Relaxed structures from a DFT study of interstitial H near the interface of amorphous Al2O3 on amorphous In3GaZn2O8

They can include metastable forms and reference structures, such as a clean host or a free molecule. Learned potentials proposed many of the starting structures, and made any amorphous part.

A periodic cell (Al52Ga10HIn30O158Zn20, charge -1), relaxed in r2SCAN:
271
Lattice="11 0 0 0 11 0 0 0 26.1985" pbc="T T T"
O 0.374 10.153 0.214
In 8.298 3.531 0.309
O 7.528 9.461 0.264
In 2.524 3.761 0.606
O 5.564 7.122 0.602
Zn 6.891 0.213 0.848
Zn 3.557 0.384 0.777
O 9.252 5.207 0.996
O 5.946 3.195 1.15
Ga 5.726 5.238 1.059
In 3.49 7.463 1.111
In 9.396 9.17 1.121
O 1.346 7.796 1.193
O 3.844 5.22 1.419
In 0.102 6.094 1.431
Zn 0.019 2.501 1.594
O 9.152 2.284 1.708
O 3.278 9.713 1.736
O 3.278 2.074 1.916
Zn 1.341 9.771 1.971
O 1.032 4.021 2.276
O 9.418 7.526 2.431
O 5.822 0.122 2.466
O 0.839 0.857 2.554
O 8.825 10.577 2.578
Zn 8.453 5.739 2.691
In 5.315 2.142 2.802
O 6.524 5.635 2.76
O 3.937 7.286 3.172
Zn 4.093 5.196 3.419
Ga 10.314 0.157 3.494
Ga 2.315 1.595 3.471
Zn 8.831 2.768 3.528
O 0.558 6.554 3.62
O 0.218 9.495 3.631
In 4.276 9.497 3.574
O 7.137 1.992 3.953
O 9.419 4.537 4.02
Ga 10.167 7.762 4.136
O 4.69 3.543 4.208
O 6.14 8.939 4.214
In 7.247 10.724 4.178
O 3.502 0.402 4.278
In 0.627 4.47 4.312
Zn 2.305 7.154 4.294
O 10.007 1.542 4.608
In 6.402 6.9 4.577
O 2.643 5.32 4.832
O 1.747 2.619 4.893
O 8.521 7.159 5.035
O 2.923 8.757 5.219
Zn 1.156 9.534 5.376
In 6.277 2.901 5.64
O 8.812 10.192 5.598
O 6.83 5.019 5.691
O 10.831 8.133 5.901
O 6.284 0.511 5.977
Zn 4.254 0.537 6.055
In 8.941 5.003 6.076
In 3.103 3.933 6.226
O 0.1 4.887 6.296
O 5.119 6.943 6.267
In 9.151 1.072 6.489
Zn 1.146 1.629 6.522
O 4.474 2.408 6.622
O 8.088 2.966 6.756
In 8.863 8.429 6.865
O 1.132 10.696 6.873
Zn 0.365 6.599 7.073
In 3.86 8.282 7.123
Zn 5.837 5.502 7.326
O 10.578 2.108 7.467
O 4.253 10.331 7.616
O 2.096 2.852 7.75
O 9.343 6.435 7.667
O 1.767 7.779 7.868
O 7.113 8.759 7.949
In 6.401 10.787 7.986
O 4.144 4.741 8.088
Ga 0.913 9.492 8.221
O 8.342 0.556 8.386
In 3.957 2.56 8.722
O 10.159 9.142 8.768
O 5.919 1.73 8.897
In 7.761 2.788 8.866
O 6.81 4.839 8.915
In 0.351 3.017 9.13
O 4.327 8.053 9.234
Zn 8.628 5.6 9.279
O 9.422 3.853 9.734
Zn 2.262 7.488 9.821
O 1.79 9.642 9.848
In 6.523 8.185 9.87
In 3.919 10.121 9.876
O 3.23 1.092 10.046
In 4.82 5.195 10.069
In 9.234 0.084 10.197
O 6.046 10.23 10.177
O 10.865 1.284 10.279
Ga 10.156 8.054 10.329
O 1.84 3.714 10.396
O 8.479 7.249 10.368
O 0.505 6.874 10.611
Zn 1.466 0.401 10.722
O 4.617 3.249 10.731
Zn 5.927 1.593 10.9
O 7.921 1.673 10.863
O 3.179 6.287 11.069
O 5.981 6.548 11.114
O 9.877 9.524 11.501
Ga 2.989 2.695 11.586
In 9.13 2.962 11.938
In 1.412 5.256 11.853
O 3.694 9.527 12.004
Zn 7.85 6.493 12.114
In 4.46 7.481 12.296
O 2.034 1.277 12.364
O 10.871 3.877 12.449
O 7.837 4.619 12.419
O 5.163 1.225 12.634
O 6.208 8.576 12.695
Zn 5.475 10.351 12.809
O 2.852 4.01 12.886
O 9.972 1.287 13.204
Ga 9.921 9.013 13.296
O 8.687 7.633 13.459
Ga 0.763 1.414 13.657
O 0.602 8.352 13.718
In 2.429 9.456 13.655
O 7.615 2.457 14.031
O 0.936 5.609 14.044
O 3.381 7.514 14.008
Ga 5.787 2.144 14.076
Al 7.474 4.309 14.125
O 5.62 3.985 14.192
Al 10.943 4.184 14.175
Zn 3.775 4.542 14.388
In 7.121 8.508 14.588
O 6.377 10.483 14.633
O 1.296 10.926 14.603
O 9.345 4.671 14.698
O 9.403 9.957 14.82
O 0.718 2.773 14.912
Al 0.722 7.063 14.943
In 8.94 1.117 15.075
O 7.228 5.764 15.278
O 3.087 9.397 15.707
O 5.247 1.622 15.828
O 10.167 7.245 15.84
H 9.224 2.717 15.872
O 4.034 5.795 15.926
Al 8.944 5.926 15.871
Al 3.626 7.645 15.862
O 5.607 7.711 15.95
Al 6.094 0.09 16.243
O 1.899 6.912 16.221
O 3.007 3.549 16.279
Al 9.767 8.971 16.294
Al 1.846 10.531 16.288
Al 5.767 5.87 16.375
O 8.071 8.529 16.628
Al 1.248 2.627 16.68
Al 2.337 5.207 16.709
O 7.755 0.437 16.777
O 2.191 1.144 16.871
Al 4.544 2.88 16.916
O 0.304 9.695 16.937
O 0.658 4.342 17.047
O 5.755 4.186 17.178
O 10.679 1.894 17.419
O 8.843 5.018 17.389
O 5.483 9.878 17.38
Al 9.681 3.386 17.473
Al 6.535 8.303 17.487
O 6.641 6.42 17.945
O 3.862 7.766 17.88
O 7.968 2.818 18.046
Al 7.257 4.432 18.115
O 2.605 10.245 18.22
Al 7.891 1.136 18.395
O 4.301 2.009 18.414
Al 4.105 9.416 18.369
O 2.538 5.338 18.461
Al 2.607 1.147 18.705
Al 0.836 9.622 18.67
O 1.599 2.649 18.845
Al 2.712 6.985 18.964
Al 1.082 4.398 19.085
O 6.462 0.518 19.237
O 1.336 8.023 19.202
Al 10.899 1.825 19.289
O 10.21 3.55 19.267
O 6.805 8.555 19.253
O 10.156 9.105 19.305
O 9.283 0.839 19.433
O 0.818 0.216 19.525
O 0.024 5.793 19.48
Al 7.206 6.816 19.678
Al 5.098 1.53 19.947
O 7.488 4.79 19.871
Al 10.663 7.465 19.942
Al 9.445 5.059 20.032
O 8.912 6.835 20.062
O 4.53 9.374 20.175
Al 6.376 9.975 20.347
Al 9.456 10.341 20.311
O 3.406 0.879 20.378
O 3.429 6.81 20.565
O 5.906 2.856 20.936
O 1.794 4.384 20.92
O 5.915 6.419 20.866
O 7.964 10.165 21.141
O 0.434 1.927 21.197
Al 6.105 4.671 21.293
Al 4.809 7.785 21.312
Al 0.917 0.236 21.396
O 5.564 0.373 21.46
Al 3.78 10.499 21.515
Al 2.934 5.522 21.647
O 2.058 9.889 21.584
O 0.16 7.445 21.657
O 9.759 4.712 21.755
O 10.415 10.413 21.761
Al 1.346 3.103 22.047
O 6.155 8.769 22.011
O 4.349 4.576 22.189
Al 6.426 1.733 22.267
Al 1.697 8.192 22.417
Al 0.17 5.778 22.573
O 3.617 8.33 22.596
O 8.115 2.159 22.72
Al 7.562 9.495 22.709
O 7.148 4.794 22.812
O 1.94 6.356 22.834
O 2.754 2.396 22.947
Al 8.711 3.891 22.915
O 0.694 4.07 23.32
O 3.935 10.918 23.346
O 0.944 0.457 23.488
Al 4.104 3.398 23.496
O 9.018 8.885 23.509
Al 10.488 10.037 23.464
O 5.556 2.379 23.684
O 7.027 10.97 23.683
Al 2.594 0.886 23.884
O 0.76 8.833 23.898
O 10.165 5.986 24.014
O 5.018 6.439 24.04
Al 6.551 5.733 24.222
Al 4.114 7.881 24.214
Al 8.323 1.211 24.255
Al 5.358 10.76 24.392
Al 9.31 7.396 24.493
O 9.774 0.301 24.615
O 9.279 3.551 24.568
O 7.582 7.08 24.828
O 5.354 9.059 24.843
Al 10.975 4.131 24.91
O 3.979 3.406 25.276
Al 0.471 0.737 25.375
O 2.807 8.049 25.368
O 2.303 0.785 25.58
Al 5.65 2.596 25.601
O 6.559 4.579 25.565
O 7.418 1.772 25.664
Al 1.016 8.469 25.663
O 5.152 0.757 25.849
O 0.355 2.486 25.83
Al 6.545 8.171 25.823
O 10.249 7.863 25.899
O 1.047 5.064 25.989

A periodic cell (Al52Ga10HIn30O158Zn20, charge -1), relaxed in r2SCAN:
271
Lattice="11 0 0 0 11 0 0 0 26.1985" pbc="T T T"
O 7.543 9.49 0.242
O 0.332 10.067 0.209
In 8.239 3.526 0.411
In 2.562 3.773 0.647
O 5.583 7.21 0.698
Zn 6.922 0.237 0.81
Zn 3.58 0.349 0.785
O 9.236 5.176 1.055
Ga 5.749 5.308 1.056
In 3.483 7.475 1.117
In 9.398 9.115 1.065
O 5.969 3.183 1.152
O 1.318 7.74 1.169
O 3.87 5.243 1.429
In 0.087 6.046 1.39
Zn 0.055 2.449 1.608
O 9.19 2.249 1.725
O 3.27 9.687 1.759
O 3.297 2.052 1.928
Zn 1.332 9.709 1.955
O 1.046 4.008 2.263
O 9.44 7.517 2.423
O 5.856 0.118 2.453
O 0.866 0.815 2.558
O 8.859 10.521 2.581
Zn 8.467 5.746 2.74
In 5.337 2.132 2.805
O 6.53 5.627 2.786
O 3.945 7.283 3.184
Zn 4.144 5.204 3.426
Ga 10.335 0.117 3.492
Ga 2.34 1.555 3.477
Zn 8.879 2.744 3.545
O 0.573 6.536 3.627
O 0.253 9.463 3.644
In 4.295 9.475 3.581
O 7.168 1.986 3.952
O 9.449 4.516 4.038
Ga 10.198 7.759 4.129
O 4.717 3.537 4.221
O 6.159 8.941 4.239
In 7.279 10.714 4.16
O 3.545 0.386 4.289
In 0.656 4.464 4.314
Zn 2.316 7.143 4.297
O 10.045 1.506 4.617
In 6.426 6.902 4.586
O 2.668 5.309 4.827
O 1.771 2.6 4.886
O 8.549 7.145 5.031
O 2.954 8.734 5.239
Zn 1.19 9.514 5.383
In 6.325 2.891 5.644
O 8.835 10.174 5.606
O 6.863 5.008 5.698
O 10.852 8.123 5.914
O 6.35 0.511 5.996
Zn 4.317 0.515 6.054
In 8.973 5.007 6.081
In 3.156 3.907 6.191
O 0.127 4.868 6.315
O 5.173 6.948 6.288
In 9.174 1.056 6.49
Zn 1.183 1.618 6.527
O 4.519 2.388 6.622
O 8.146 2.967 6.762
In 8.881 8.424 6.874
O 1.191 10.684 6.87
Zn 0.401 6.592 7.072
In 3.899 8.272 7.138
Zn 5.882 5.498 7.334
O 10.625 2.005 7.533
O 4.308 10.316 7.614
O 2.128 2.871 7.737
O 9.376 6.443 7.673
O 1.797 7.783 7.88
O 7.178 8.758 8.037
In 6.44 10.777 8.013
O 4.185 4.737 8.075
Ga 0.938 9.494 8.221
O 8.369 0.573 8.399
In 4.003 2.565 8.706
O 10.183 9.176 8.796
O 5.965 1.741 8.915
In 7.803 2.797 8.871
O 6.847 4.839 8.928
In 0.392 3.052 9.111
Zn 8.651 5.623 9.277
O 4.386 8.056 9.255
O 9.463 3.879 9.731
Zn 2.288 7.532 9.829
O 1.806 9.675 9.849
In 3.946 10.129 9.867
O 3.249 1.091 9.976
In 6.571 8.204 9.981
In 4.828 5.225 10.051
In 9.284 0.102 10.184
O 6.067 10.257 10.206
O 10.862 1.379 10.399
O 1.837 3.778 10.404
O 8.518 7.227 10.429
Ga 10.169 8.083 10.354
O 0.537 6.932 10.629
Zn 1.502 0.468 10.679
O 4.633 3.268 10.715
Zn 5.969 1.648 10.918
O 7.973 1.7 10.896
O 3.212 6.328 11.048
O 6.031 6.486 11.174
O 9.872 9.551 11.526
Ga 3.009 2.798 11.581
In 9.27 2.955 11.903
In 1.433 5.349 11.867
O 3.721 9.531 11.993
Zn 7.905 6.413 12.166
O 2.122 1.333 12.318
In 4.497 7.475 12.308
O 10.867 4.026 12.488
O 8.013 4.567 12.64
O 6.267 8.6 12.61
O 5.273 1.238 12.658
Zn 5.51 10.359 12.72
O 2.914 4.13 12.852
O 10.071 1.441 13.33
Ga 9.929 9.015 13.315
O 8.704 7.62 13.49
Ga 0.891 1.479 13.64
In 2.465 9.474 13.652
O 0.617 8.414 13.762
O 0.933 5.725 14.009
O 3.396 7.537 13.992
Ga 5.872 1.982 14.208
O 5.612 3.835 14.157
Al 0.056 4.246 14.213
Al 7.371 4.191 14.224
O 7.692 2.417 14.379
Zn 3.808 4.431 14.432
In 7.121 8.554 14.554
O 6.339 10.514 14.61
O 1.367 10.984 14.589
O 1.068 2.918 14.765
O 9.403 9.975 14.822
Al 0.74 7.12 14.985
In 9.171 1.149 15.231
O 9.658 4.482 15.272
O 7.309 5.65 15.304
O 3.08 9.391 15.71
Al 3.668 7.645 15.841
O 5.627 7.676 15.839
O 5.224 1.556 15.948
O 4.063 5.769 15.896
O 10.178 7.27 15.877
Al 8.941 5.974 16.015
O 1.94 6.899 16.226
Al 6.133 0.051 16.257
Al 9.748 8.987 16.303
Al 1.857 10.537 16.286
O 3.074 3.515 16.375
Al 5.801 5.841 16.396
Al 1.313 2.64 16.557
O 8.049 8.535 16.601
O 7.802 0.489 16.739
O 10.492 2.058 16.661
Al 2.428 5.212 16.703
O 2.14 1.137 16.919
O 0.302 9.712 16.887
H 8.264 3.061 16.96
O 0.726 4.356 17.028
Al 4.578 2.811 17.073
Al 9.882 3.714 17.126
O 5.778 4.162 17.133
O 5.464 9.811 17.296
Al 6.509 8.28 17.478
O 8.832 5.194 17.605
O 3.867 7.778 17.849
O 6.536 6.503 17.891
Al 7.314 4.083 18.099
O 2.589 10.235 18.256
Al 7.819 1.079 18.386
Al 4.112 9.428 18.354
O 2.62 5.327 18.453
O 4.205 1.921 18.604
Al 0.798 9.591 18.625
O 6.878 2.499 18.713
Al 2.479 1.123 18.798
O 1.365 2.62 18.765
Al 2.721 7 18.934
O 9.917 3.418 18.995
O 6.492 0.206 19.136
Al 1.214 4.404 19.091
O 1.275 7.955 19.087
O 10.121 9.079 19.233
O 9.26 0.836 19.328
O 6.77 8.503 19.259
O 0.69 0.235 19.371
Al 10.758 1.887 19.438
O 0.035 5.675 19.431
Al 7.166 6.742 19.604
Al 5.609 1.715 19.758
O 7.424 4.806 19.799
Al 9.368 5.015 19.821
O 8.902 6.801 19.94
Al 10.625 7.401 19.857
O 4.474 9.394 20.162
Al 6.358 9.901 20.343
Al 9.463 10.332 20.262
O 3.382 6.807 20.549
O 2.783 0.883 20.638
O 1.864 4.29 20.881
O 5.904 6.438 20.886
O 5.936 2.923 21.098
O 7.969 10.203 21.114
Al 1.085 0.221 21.207
O 0.331 1.921 21.184
O 5.444 0.52 21.274
Al 6.134 4.7 21.335
Al 4.773 7.796 21.303
Al 3.731 10.594 21.433
O 2.045 9.719 21.531
O 9.755 4.641 21.55
O 0.104 7.41 21.573
Al 2.912 5.513 21.652
O 10.503 10.446 21.651
Al 1.326 3.05 22.032
O 6.109 8.853 21.989
O 4.33 4.641 22.263
Al 6.425 1.706 22.363
Al 0.035 5.744 22.449
Al 1.654 8.126 22.372
O 3.589 8.162 22.63
O 8.117 2.3 22.723
Al 7.533 9.6 22.692
O 1.802 6.268 22.791
Al 8.789 4.095 22.937
O 7.166 4.894 22.855
O 2.701 2.454 23.06
O 0.537 4.006 23.262
O 3.934 10.912 23.273
Al 10.512 10.092 23.358
O 6.913 0.097 23.538
O 0.968 0.412 23.489
Al 4.092 3.44 23.541
O 8.996 8.966 23.464
O 5.526 2.411 23.748
O 9.779 5.906 23.727
Al 2.604 0.865 23.868
O 0.702 8.786 23.852
O 4.981 6.401 24.248
Al 4.099 7.862 24.248
Al 8.552 1.566 24.288
Al 6.557 5.779 24.268
Al 9.25 7.425 24.375
Al 5.337 10.773 24.351
O 9.795 0.347 24.571
O 9.306 3.38 24.61
O 7.542 7.17 24.819
O 5.324 9.082 24.842
Al 0.053 3.846 24.925
O 3.985 3.414 25.337
Al 0.507 0.613 25.355
O 2.774 8.038 25.376
O 2.337 0.633 25.565
Al 5.635 2.549 25.616
O 6.633 4.669 25.644
Al 0.98 8.407 25.612
O 7.431 1.784 25.666
O 5.155 0.736 25.847
O 10.236 7.745 25.811
Al 6.518 8.22 25.832
O 0.431 2.341 25.856
O 0.994 4.954 25.938

A periodic cell (Al52Ga10HIn30O158Zn20, net moment 1 μB), relaxed in r2SCAN:
271
Lattice="11 0 0 0 11 0 0 0 26.1985" pbc="T T T"
O 0.342 10.073 0.214
O 7.548 9.48 0.252
In 8.247 3.524 0.406
O 5.55 7.168 0.633
In 2.562 3.75 0.651
Zn 6.945 0.243 0.82
Zn 3.605 0.342 0.781
O 9.231 5.188 1.02
Ga 5.738 5.277 1.057
In 3.474 7.46 1.11
In 9.402 9.112 1.09
O 5.981 3.196 1.158
O 1.322 7.736 1.165
O 3.86 5.223 1.425
In 0.097 6.032 1.429
Zn 0.054 2.423 1.633
O 9.186 2.244 1.718
O 3.28 9.678 1.745
O 3.299 2.04 1.918
Zn 1.344 9.721 1.965
O 1.045 3.982 2.276
O 5.858 0.115 2.436
O 9.453 7.496 2.419
O 0.871 0.794 2.57
O 8.861 10.525 2.578
Zn 8.465 5.733 2.728
In 5.34 2.124 2.801
O 6.532 5.638 2.765
O 3.94 7.267 3.174
Zn 4.134 5.193 3.428
Ga 10.333 0.097 3.518
Ga 2.347 1.546 3.478
Zn 8.876 2.736 3.542
O 0.579 6.516 3.624
O 0.253 9.444 3.64
In 4.291 9.459 3.578
O 7.168 1.973 3.947
O 9.449 4.511 4.025
Ga 10.202 7.739 4.131
O 4.72 3.53 4.209
O 6.162 8.927 4.215
In 7.273 10.704 4.156
O 3.558 0.377 4.279
In 0.657 4.439 4.325
Zn 2.32 7.127 4.304
O 10.052 1.51 4.611
In 6.426 6.892 4.585
O 2.665 5.293 4.832
O 1.779 2.584 4.891
O 8.55 7.135 5.022
O 2.955 8.724 5.231
Zn 1.189 9.496 5.385
In 6.322 2.885 5.635
O 8.856 10.167 5.575
O 6.861 5.002 5.692
O 10.858 8.103 5.91
O 6.35 0.492 5.987
Zn 4.317 0.507 6.052
In 8.97 4.998 6.074
In 3.152 3.898 6.204
O 0.122 4.849 6.317
O 5.159 6.933 6.279
In 9.171 1.048 6.479
Zn 1.187 1.595 6.524
O 4.523 2.381 6.617
O 8.142 2.956 6.75
In 8.888 8.416 6.857
O 1.192 10.664 6.871
Zn 0.399 6.574 7.078
In 3.896 8.264 7.135
Zn 5.872 5.485 7.329
O 10.625 1.993 7.519
O 4.303 10.308 7.617
O 2.132 2.843 7.739
O 9.375 6.434 7.666
O 1.796 7.766 7.878
O 7.171 8.736 7.994
In 6.439 10.758 8.003
O 4.18 4.721 8.082
Ga 0.943 9.476 8.224
O 8.368 0.549 8.381
In 4.006 2.546 8.705
O 10.185 9.163 8.798
O 5.959 1.716 8.912
In 7.795 2.776 8.853
O 6.84 4.824 8.922
In 0.388 3.033 9.099
O 4.379 8.04 9.249
Zn 8.647 5.603 9.262
O 9.456 3.858 9.71
Zn 2.293 7.511 9.824
O 1.821 9.656 9.85
In 6.57 8.168 9.927
In 3.96 10.117 9.878
O 3.257 1.083 10.002
In 4.828 5.205 10.058
In 9.283 0.072 10.168
O 6.084 10.214 10.193
Ga 10.164 8.057 10.347
O 10.86 1.355 10.384
O 1.837 3.764 10.388
O 8.512 7.204 10.419
O 0.537 6.912 10.622
Zn 1.498 0.443 10.664
O 4.635 3.248 10.723
Zn 5.974 1.628 10.911
O 7.973 1.671 10.866
O 3.211 6.316 11.061
O 6.024 6.491 11.161
O 9.862 9.52 11.524
Ga 2.993 2.774 11.558
In 9.248 2.946 11.856
In 1.425 5.328 11.853
O 3.745 9.539 12.013
Zn 7.883 6.381 12.151
O 2.096 1.315 12.315
In 4.495 7.474 12.306
O 10.857 4 12.437
O 7.972 4.526 12.609
O 5.371 1.219 12.678
O 6.261 8.564 12.677
O 2.906 4.109 12.84
Zn 5.543 10.339 12.791
O 10.016 1.399 13.304
Ga 9.925 8.967 13.304
O 8.711 7.562 13.502
Ga 0.833 1.448 13.608
In 2.467 9.475 13.649
O 0.63 8.389 13.734
O 0.904 5.673 14.024
O 3.403 7.539 14.01
H 3.55 2.016 14.142
Ga 5.877 2.057 14.215
O 5.688 3.907 14.248
Al 10.961 4.227 14.165
Al 7.534 4.21 14.291
Zn 3.839 4.444 14.39
O 7.697 2.41 14.478
In 7.137 8.502 14.586
O 1.326 10.961 14.579
O 0.938 2.886 14.748
O 6.349 10.447 14.684
O 9.408 9.923 14.826
Al 0.753 7.101 14.953
O 9.449 4.49 15.054
In 9.142 1.077 15.218
O 7.282 5.706 15.358
O 3.067 9.395 15.727
O 4.043 5.77 15.902
O 10.21 7.261 15.865
Al 3.64 7.642 15.856
O 5.616 7.685 15.943
O 5.278 1.579 15.965
Al 8.97 5.979 15.962
O 1.921 6.9 16.228
Al 6.158 0.059 16.302
O 3.009 3.532 16.305
Al 9.763 8.965 16.317
Al 1.823 10.533 16.275
Al 5.763 5.857 16.39
Al 1.226 2.65 16.512
O 8.078 8.459 16.63
O 10.39 2.067 16.698
Al 2.374 5.207 16.7
O 7.842 0.386 16.806
O 2.059 1.151 16.89
O 0.284 9.733 16.944
Al 4.542 2.874 16.974
O 0.644 4.329 17.041
O 5.73 4.192 17.23
Al 9.774 3.594 17.387
O 5.496 9.851 17.404
O 8.885 5.178 17.544
Al 6.531 8.28 17.495
O 8.034 2.897 17.824
O 3.851 7.763 17.871
O 6.609 6.421 17.97
Al 7.259 4.47 18.119
O 2.587 10.271 18.231
Al 7.911 1.242 18.35
Al 4.082 9.417 18.352
O 4.196 2.049 18.472
O 2.541 5.321 18.456
Al 2.534 1.149 18.725
Al 0.827 9.641 18.683
O 1.423 2.595 18.815
Al 2.698 6.981 18.955
Al 1.096 4.394 19.085
O 6.46 0.631 19.173
O 10.188 3.515 19.185
O 1.316 8.021 19.171
O 6.812 8.57 19.253
O 10.14 9.119 19.284
O 9.317 0.91 19.379
Al 10.875 1.877 19.544
O 0.028 5.779 19.454
O 0.778 0.231 19.568
Al 7.196 6.838 19.697
O 7.484 4.767 19.876
Al 10.648 7.464 19.917
Al 5.063 1.577 19.981
Al 9.42 5.063 19.957
O 8.907 6.836 20.043
O 4.516 9.394 20.148
Al 6.363 10.028 20.292
Al 9.462 10.38 20.275
O 3.332 0.915 20.42
O 3.411 6.813 20.558
O 1.819 4.34 20.909
O 5.912 6.427 20.877
O 5.897 2.869 20.976
O 7.952 10.241 21.08
O 0.42 1.929 21.285
Al 6.118 4.672 21.323
Al 4.806 7.802 21.304
O 5.552 0.4 21.396
Al 0.937 0.216 21.473
Al 3.775 10.514 21.492
O 9.818 4.66 21.639
O 0.129 7.457 21.633
O 2.059 9.848 21.557
Al 2.922 5.526 21.651
O 10.393 10.43 21.751
O 6.144 8.818 21.982
Al 1.354 3.122 22.097
O 4.342 4.604 22.214
Al 6.487 1.712 22.309
Al 1.679 8.179 22.399
Al 0.088 5.78 22.533
O 3.603 8.293 22.595
O 8.15 2.304 22.696
Al 7.533 9.597 22.666
O 7.161 4.873 22.835
O 1.865 6.327 22.816
O 2.744 2.434 23.013
Al 8.796 4.104 22.979
O 0.619 4.068 23.344
O 3.961 10.932 23.306
O 0.997 0.438 23.446
Al 10.425 10.014 23.445
Al 4.122 3.425 23.521
O 8.952 8.915 23.485
O 7.01 0.101 23.582
O 5.566 2.409 23.695
O 9.797 5.904 23.782
Al 2.632 0.88 23.892
O 0.719 8.822 23.872
O 4.968 6.438 24.101
Al 6.52 5.769 24.244
Al 4.109 7.91 24.223
Al 8.514 1.504 24.267
Al 9.213 7.392 24.431
Al 5.39 10.805 24.361
O 9.81 0.331 24.583
O 9.319 3.369 24.608
O 5.351 9.102 24.83
O 7.518 7.122 24.853
Al 0.048 3.862 24.975
O 3.986 3.398 25.306
Al 0.513 0.615 25.372
O 2.784 8.049 25.358
O 2.333 0.631 25.57
Al 5.664 2.592 25.601
O 6.569 4.611 25.584
Al 0.99 8.414 25.634
O 7.439 1.79 25.664
O 5.168 0.77 25.839
O 10.233 7.776 25.812
Al 6.516 8.219 25.84
O 0.438 2.341 25.869
O 1.001 4.963 25.977
